Relaxed structures: Cs3TeO4F

In Cs3TeO4F, one O atom in 16 was replaced by S, Cl or As. All runs used one cell of 36 atoms, in which the atoms and the lattice relaxed.

Cs3TeO4F (P-43m), relaxed in PBEsol:
{"group": "P-43m", "cell": {"a": 6.133}, "sites": [["Cs", "3c", 0, 0.5, 0.5], ["F", "1b", 0.5, 0.5, 0.5], ["O", "4e", 0.1725, 0.1725, 0.8275], ["Te", "1a", 0, 0, 0]]}

Cs3TeO4F (P-43m), relaxed in r2SCAN+D3(BJ):
{"group": "P-43m", "cell": {"a": 6.144}, "sites": [["Cs", "3c", 0, 0.5, 0.5], ["F", "1b", 0.5, 0.5, 0.5], ["O", "4e", 0.1711, 0.1711, 0.8289], ["Te", "1a", 0, 0, 0]]}

S substituting for O in Cs3TeO4F (P-43m), 1 in 16, relaxed in r2SCAN:
{"group": "R3m", "cell": {"a": 17.495, "c": 10.962}, "sites": [["Cs", "9b", 0.0829, 0.1658, 0.6589], ["Cs", "9b", 0.1867, 0.0934, 0.3509], ["Cs", "18c", 0.0878, 0.4186, 0.6692], ["F", "3a", 0, 0, 0.4871], ["F", "9b", 0.0003, 0.5002, 0.5003], ["O", "9b", 0.0038, 0.5019, 0.17], ["O", "9b", 0.0565, 0.113, 0.9193], ["O", "9b", 0.2187, 0.1093, 0.6213], ["O", "18c", 0.054, 0.4415, 0.9443], ["S", "3a", 0, 0, 0.183], ["Te", "3a", 0, 0, 0.9765], ["Te", "9b", 0.0001, 0.5001, 0.0037]]}

S substituting for O in Cs3TeO4F (P-43m), 1 in 16, relaxed in PBEsol:
{"group": "R3m", "cell": {"a": 17.392, "c": 10.833}, "sites": [["Cs", "9b", 0.0826, 0.1651, 0.6592], ["Cs", "9b", 0.1875, 0.0937, 0.3488], ["Cs", "18c", 0.0877, 0.4182, 0.6687], ["F", "3a", 0, 0, 0.4861], ["F", "9b", 0.1668, 0.3336, 0.8324], ["O", "9b", 0.0037, 0.5018, 0.1726], ["O", "9b", 0.0571, 0.1143, 0.9213], ["O", "9b", 0.2175, 0.1087, 0.6197], ["O", "18c", 0.0528, 0.2786, 0.2767], ["S", "3a", 0, 0, 0.1897], ["Te", "3a", 0, 0, 0.9799], ["Te", "9b", 0.0002, 0.5001, 0.0034]]}

S substituting for O in Cs3TeO4F (P-43m), 1 in 16, relaxed in r2SCAN+D3(BJ):
{"group": "R3m", "cell": {"a": 17.39, "c": 10.892}, "sites": [["Cs", "9b", 0.0823, 0.1645, 0.6609], ["Cs", "9b", 0.1883, 0.0942, 0.3522], ["Cs", "18c", 0.088, 0.4179, 0.6674], ["F", "3a", 0, 0, 0.4865], ["F", "9b", 0.0014, 0.5007, 0.4996], ["O", "9b", 0.0078, 0.5039, 0.1696], ["O", "9b", 0.0567, 0.1135, 0.9226], ["O", "9b", 0.2184, 0.1092, 0.6241], ["O", "18c", 0.0535, 0.279, 0.2742], ["S", "3a", 0, 0, 0.1883], ["Te", "3a", 0, 0, 0.9808], ["Te", "9b", 0.0014, 0.5007, 0.0026]]}

Cl substituting for O in Cs3TeO4F (P-43m), 1 in 16, spin-polarized, relaxed in r2SCAN:
{"group": "R3m", "cell": {"a": 17.554, "c": 11.037}, "sites": [["Cl", "3a", 0, 0, 0.2325], ["Cs", "9b", 0.0816, 0.1631, 0.6622], ["Cs", "9b", 0.1953, 0.0977, 0.3548], ["Cs", "18c", 0.0879, 0.4157, 0.6622], ["F", "3a", 0, 0, 0.5244], ["F", "9b", 0.1674, 0.3348, 0.8306], ["O", "9b", 0.0129, 0.5065, 0.1639], ["O", "9b", 0.0566, 0.1131, 0.9215], ["O", "9b", 0.221, 0.1105, 0.6252], ["O", "18c", 0.0539, 0.2783, 0.2694], ["Te", "3a", 0, 0, 0.9816], ["Te", "9b", 0.0037, 0.5018, 0.9991]]}

Cl substituting for O in Cs3TeO4F (P-43m), 1 in 16, spin-polarized, relaxed in PBEsol:
{"group": "R3m", "cell": {"a": 17.463, "c": 10.914}, "sites": [["Cl", "3a", 0, 0, 0.233], ["Cs", "9b", 0.0816, 0.1632, 0.6606], ["Cs", "9b", 0.1954, 0.0977, 0.3504], ["Cs", "18c", 0.0877, 0.4159, 0.6636], ["F", "3a", 0, 0, 0.5282], ["F", "9b", 0.1684, 0.3368, 0.8288], ["O", "9b", 0.0085, 0.5042, 0.1678], ["O", "9b", 0.0573, 0.1146, 0.9209], ["O", "9b", 0.2196, 0.1098, 0.6201], ["O", "18c", 0.0525, 0.2775, 0.2717], ["Te", "3a", 0, 0, 0.9814], ["Te", "9b", 0.0025, 0.5013, 0]]}

Cl substituting for O in Cs3TeO4F (P-43m), 1 in 16, spin-polarized, relaxed in r2SCAN+D3(BJ):
{"group": "R3m", "cell": {"a": 17.43, "c": 10.981}, "sites": [["Cl", "3a", 0, 0, 0.2346], ["Cs", "9b", 0.0814, 0.1627, 0.6637], ["Cs", "9b", 0.1959, 0.0979, 0.3563], ["Cs", "18c", 0.088, 0.4154, 0.6612], ["F", "3a", 0, 0, 0.5223], ["F", "9b", 0.167, 0.334, 0.8307], ["O", "9b", 0.0159, 0.5079, 0.1637], ["O", "9b", 0.0569, 0.1137, 0.923], ["O", "9b", 0.2205, 0.1103, 0.6276], ["O", "18c", 0.0532, 0.278, 0.2669], ["Te", "3a", 0, 0, 0.9838], ["Te", "9b", 0.0045, 0.5023, 0.9984]]}

As substituting for O in Cs3TeO4F (P-43m), 1 in 16, spin-polarized, relaxed in r2SCAN:
{"group": "R3m", "cell": {"a": 17.622, "c": 10.702}, "sites": [["As", "3a", 0, 0, 0.2792], ["Cs", "9b", 0.078, 0.1559, 0.6778], ["Cs", "9b", 0.2182, 0.1091, 0.3557], ["Cs", "18c", 0.0942, 0.4163, 0.6484], ["F", "3a", 0, 0, 0.4775], ["F", "9b", 0.0082, 0.5041, 0.4877], ["O", "9b", 0.0378, 0.5189, 0.1599], ["O", "9b", 0.055, 0.11, 0.9485], ["O", "9b", 0.2215, 0.4431, 0.3162], ["O", "18c", 0.0508, 0.4399, 0.9182], ["Te", "3a", 0, 0, 0.0223], ["Te", "9b", 0.0095, 0.5048, 0.9946]]}

As substituting for O in Cs3TeO4F (P-43m), 1 in 16, spin-polarized, relaxed in PBEsol:
{"group": "R3m", "cell": {"a": 17.515, "c": 10.691}, "sites": [["As", "3a", 0, 0, 0.2707], ["Cs", "9b", 0.081, 0.1621, 0.6742], ["Cs", "9b", 0.2149, 0.1074, 0.3497], ["Cs", "18c", 0.0935, 0.4189, 0.6568], ["F", "3a", 0, 0, 0.4635], ["F", "9b", 0.007, 0.5035, 0.4887], ["O", "9b", 0.0205, 0.5102, 0.1671], ["O", "9b", 0.0558, 0.1116, 0.9392], ["O", "9b", 0.219, 0.1095, 0.6321], ["O", "18c", 0.0523, 0.4397, 0.9277], ["Te", "3a", 0, 0, 0.013], ["Te", "9b", 0.0045, 0.5023, 0.9973]]}
